Relaxed structures: P63/mmc Na3Sb(0001) on P63/mmc MoTe2(0001)

4 cells of Na3Sb(0001) on 9 of MoTe2(0001), with [1-210] along [11-20]; the film is strained by +0.4% and +0.4% in the plane and +0.2% along its normal. The learned potential PET-MAD placed the film on the substrate, for up to three pairs of terminations. DFT then relaxed up to 6 Å on each side of the interface, with the rest of the substrate held and the rest of the film rigid, and the same atoms of each slab alone.

The interface (36 Mo, 60 Na, 20 Sb and 72 Te atoms), relaxed in r2SCAN+rVV10:
188
Lattice="10.6375 0 0 -5.3187 9.2123 0 0 0 64" pbc="T T F"
Te 1.768 1.024 7.278
Te 5.314 1.024 7.278
Te 8.86 1.024 7.278
Te -0.005 4.094 7.278
Te 3.541 4.094 7.278
Te 7.087 4.094 7.278
Te -1.778 7.165 7.278
Te 1.768 7.165 7.278
Te 5.314 7.165 7.278
Mo -0.007 2.048 9.068
Mo 3.539 2.048 9.068
Mo 7.085 2.048 9.068
Mo -1.78 5.119 9.068
Mo 1.766 5.119 9.068
Mo 5.312 5.119 9.068
Mo -3.553 8.19 9.068
Mo -0.007 8.19 9.068
Mo 3.539 8.19 9.068
Te 1.767 1.024 10.862
Te 5.313 1.024 10.862
Te 8.859 1.024 10.862
Te -0.006 4.094 10.862
Te 3.54 4.094 10.862
Te 7.086 4.094 10.862
Te -1.779 7.165 10.862
Te 1.767 7.165 10.862
Te 5.313 7.165 10.862
Te 0 2.047 14.34
Te 3.546 2.047 14.34
Te 7.092 2.047 14.34
Te -1.773 5.118 14.34
Te 1.773 5.118 14.34
Te 5.319 5.118 14.34
Te -3.546 8.189 14.34
Te 0 8.189 14.34
Te 3.546 8.189 14.34
Mo 1.773 1.024 16.135
Mo 5.319 1.024 16.135
Mo 8.865 1.024 16.135
Mo 0 4.094 16.135
Mo 3.546 4.094 16.135
Mo 7.092 4.094 16.135
Mo -1.773 7.165 16.135
Mo 1.773 7.165 16.135
Mo 5.319 7.165 16.135
Te 0 2.047 17.93
Te 3.546 2.047 17.93
Te 7.092 2.047 17.93
Te -1.773 5.118 17.93
Te 1.773 5.118 17.93
Te 5.319 5.118 17.93
Te -3.546 8.189 17.93
Te 0 8.189 17.93
Te 3.546 8.189 17.93
Te 1.773 1.024 21.459
Te 5.319 1.024 21.459
Te 8.865 1.024 21.459
Te 0 4.094 21.459
Te 3.546 4.094 21.459
Te 7.092 4.094 21.459
Te -1.773 7.165 21.459
Te 1.773 7.165 21.459
Te 5.319 7.165 21.459
Mo 0 2.047 23.255
Mo 3.546 2.047 23.255
Mo 7.092 2.047 23.255
Mo -1.773 5.118 23.255
Mo 1.773 5.118 23.255
Mo 5.319 5.118 23.255
Mo -3.546 8.189 23.255
Mo 0 8.189 23.255
Mo 3.546 8.189 23.255
Te 1.773 1.024 25.05
Te 5.319 1.024 25.05
Te 8.865 1.024 25.05
Te 0 4.094 25.05
Te 3.546 4.094 25.05
Te 7.092 4.094 25.05
Te -1.773 7.165 25.05
Te 1.773 7.165 25.05
Te 5.319 7.165 25.05
Te 0.006 2.05 28.519
Te 3.558 2.043 28.535
Te 7.092 2.043 28.534
Te -1.762 5.114 28.545
Te 1.775 5.113 28.545
Te 5.325 5.105 28.535
Te -3.531 8.177 28.521
Te 0.007 8.177 28.546
Te 3.543 8.177 28.521
Mo 1.773 1.013 30.308
Mo 5.325 1.01 30.338
Mo 8.878 1.014 30.307
Mo 0.007 4.081 30.341
Mo 3.548 4.089 30.338
Mo 7.104 4.089 30.337
Mo -1.77 7.16 30.342
Mo 1.784 7.16 30.342
Mo 5.326 7.165 30.309
Te 0.006 2.03 32.114
Te 3.55 2.038 32.111
Te 7.101 2.039 32.111
Te -1.767 5.109 32.139
Te 1.781 5.109 32.139
Te 5.326 5.111 32.109
Te -3.548 8.187 32.113
Te 0.007 8.183 32.141
Te 3.561 8.187 32.113
Na 0.016 6.098 34.843
Na 2.195 1.199 34.871
Na 8.466 1.196 34.868
Na 5.327 6.678 34.866
Na 2.723 4.52 36.012
Na 7.951 4.516 36.002
Na 0.022 9.196 36.044
Sb 0.016 3.008 36.395
Sb 5.335 3.004 36.385
Sb -2.645 7.615 36.399
Sb 2.678 7.616 36.401
Na 5.335 9.154 37.136
Na 2.847 1.59 37.946
Na 7.815 1.585 37.942
Na 5.33 5.869 37.94
Na 0.013 6.066 37.948
Na 0.015 3.024 39.528
Na -2.622 7.602 39.528
Na 2.659 7.601 39.527
Na 5.338 3.007 39.572
Sb 2.674 1.47 41.117
Sb 7.993 1.47 41.117
Na 2.674 4.541 41.117
Na 7.993 4.541 41.117
Sb 0.015 6.077 41.117
Sb 5.334 6.077 41.117
Na 0.015 9.147 41.117
Na 5.334 9.147 41.117
Na 0.015 3.006 42.687
Na 5.334 3.006 42.687
Na -2.644 7.612 42.687
Na 2.674 7.612 42.687
Na 2.674 1.47 44.268
Na 7.993 1.47 44.268
Na 0.015 6.077 44.268
Na 5.334 6.077 44.268
Sb 0.015 3.006 45.839
Sb 5.334 3.006 45.839
Na 2.674 4.541 45.839
Na 7.993 4.541 45.839
Sb -2.644 7.612 45.839
Sb 2.674 7.612 45.839
Na 0.015 9.147 45.839
Na 5.334 9.147 45.839
Na 2.674 1.47 47.409
Na 7.993 1.47 47.409
Na 0.015 6.077 47.409
Na 5.334 6.077 47.409
Na 0.015 3.006 48.991
Na 5.334 3.006 48.991
Na -2.644 7.612 48.991
Na 2.674 7.612 48.991
Sb 2.674 1.47 50.561
Sb 7.993 1.47 50.561
Na 2.674 4.541 50.561
Na 7.993 4.541 50.561
Sb 0.015 6.077 50.561
Sb 5.334 6.077 50.561
Na 0.015 9.147 50.561
Na 5.334 9.147 50.561
Na 0.015 3.006 52.131
Na 5.334 3.006 52.131
Na -2.644 7.612 52.131
Na 2.674 7.612 52.131
Na 2.676 1.47 53.647
Na 7.994 1.47 53.647
Na 0.016 6.076 53.647
Na 5.335 6.076 53.647
Na 2.674 4.546 55.156
Na 7.993 4.546 55.156
Na 0.015 9.152 55.156
Na 5.334 9.152 55.156
Sb 0.014 3.009 55.317
Sb 5.333 3.009 55.317
Sb -2.645 7.615 55.317
Sb 2.673 7.615 55.317
Na 2.675 1.48 56.709
Na 7.994 1.48 56.709
Na 0.016 6.086 56.709
Na 5.334 6.086 56.709

The strained slab of P63/mmc Na3Sb(0001) alone (60 Na and 20 Sb atoms), relaxed in r2SCAN+rVV10:
80
Lattice="10.6375 0 0 -5.3187 9.2123 0 0 0 35.84" pbc="T T F"
Na 2.668 1.472 7.053
Na 8.008 1.468 7.058
Na 0.013 6.076 7.05
Na 5.339 6.082 7.054
Sb 0.015 3.006 8.449
Sb 5.332 3.005 8.449
Sb -2.645 7.61 8.442
Sb 2.674 7.612 8.45
Na 2.673 4.54 8.609
Na 7.991 4.538 8.612
Na 0.014 9.147 8.6
Na 5.336 9.146 8.624
Na 2.685 1.472 10.106
Na 7.988 1.458 10.106
Na 0.014 6.069 10.104
Na 5.327 6.062 10.107
Na 0.021 3.001 11.621
Na 5.341 2.999 11.623
Na -2.648 7.608 11.616
Na 2.672 7.602 11.623
Sb 2.667 1.465 13.197
Sb 7.986 1.465 13.197
Na 2.667 4.536 13.197
Na 7.986 4.536 13.197
Sb 0.008 6.071 13.197
Sb 5.327 6.071 13.197
Na 0.008 9.142 13.197
Na 5.327 9.142 13.197
Na 0.008 3 14.767
Na 5.327 3 14.767
Na -2.651 7.606 14.767
Na 2.667 7.606 14.767
Na 2.667 1.465 16.349
Na 7.986 1.465 16.349
Na 0.008 6.071 16.349
Na 5.327 6.071 16.349
Sb 0.008 3 17.919
Sb 5.327 3 17.919
Na 2.667 4.536 17.919
Na 7.986 4.536 17.919
Sb -2.651 7.606 17.919
Sb 2.667 7.606 17.919
Na 0.008 9.142 17.919
Na 5.327 9.142 17.919
Na 2.667 1.465 19.489
Na 7.986 1.465 19.489
Na 0.008 6.071 19.489
Na 5.327 6.071 19.489
Na 0.008 3 21.071
Na 5.327 3 21.071
Na -2.651 7.606 21.071
Na 2.667 7.606 21.071
Sb 2.667 1.465 22.641
Sb 7.986 1.465 22.641
Na 2.667 4.536 22.641
Na 7.986 4.536 22.641
Sb 0.008 6.071 22.641
Sb 5.327 6.071 22.641
Na 0.008 9.142 22.641
Na 5.327 9.142 22.641
Na 0.008 3 24.212
Na 5.327 3 24.212
Na -2.651 7.606 24.212
Na 2.667 7.606 24.212
Na 2.669 1.464 25.727
Na 7.987 1.464 25.727
Na 0.009 6.071 25.727
Na 5.328 6.071 25.727
Na 2.667 4.54 27.237
Na 7.986 4.54 27.237
Na 0.008 9.147 27.237
Na 5.327 9.147 27.237
Sb 0.007 3.003 27.397
Sb 5.325 3.003 27.397
Sb -2.653 7.61 27.397
Sb 2.666 7.61 27.397
Na 2.668 1.474 28.79
Na 7.987 1.474 28.79
Na 0.008 6.08 28.79
Na 5.327 6.08 28.79
